Relaxed surfaces of Ba2ZrO3 (Immm)

Miller indices refer to the conventional cell with roughly a = 4.0 Å, b = 4.3 Å, c = 13.9 Å. A slab's termination, or an adsorbate's site, needn't be the most stable one. Unless it was free, the lattice is the bulk crystal's, which may come from another functional.

A (101) slab (8 Ba, 12 O and 4 Zr atoms), relaxed in r2SCAN with the first 10 atoms held:
24
Lattice="4.2398 0 0 -2.1199 7.15 0 0 0 29.8499" pbc="T T F"
O 2.12 2.963 12.451
O 0 4.969 13.027
Zr 2.12 4.969 13.027
O 2.12 6.974 13.603
Ba 0 2.453 14.359
Ba 0 6.394 15.491
O 2.12 1.873 16.247
O 0 3.878 16.823
Zr 2.12 3.878 16.823
O 2.12 5.884 17.399
Ba 2.12 1.499 7.991
O 2.12 3.92 8.988
Zr 2.12 5.936 9.103
O 0 6.093 9.275
O 0 0.92 9.565
Ba 0 3.541 10.547
Ba 2.12 0.316 11.665
Ba 0 1.381 18.185
Ba 0 5.306 19.303
O 2.12 0.777 20.285
O 0 2.754 20.574
Zr 2.12 2.911 20.747
O 2.12 4.927 20.862
Ba 0 0.198 21.859
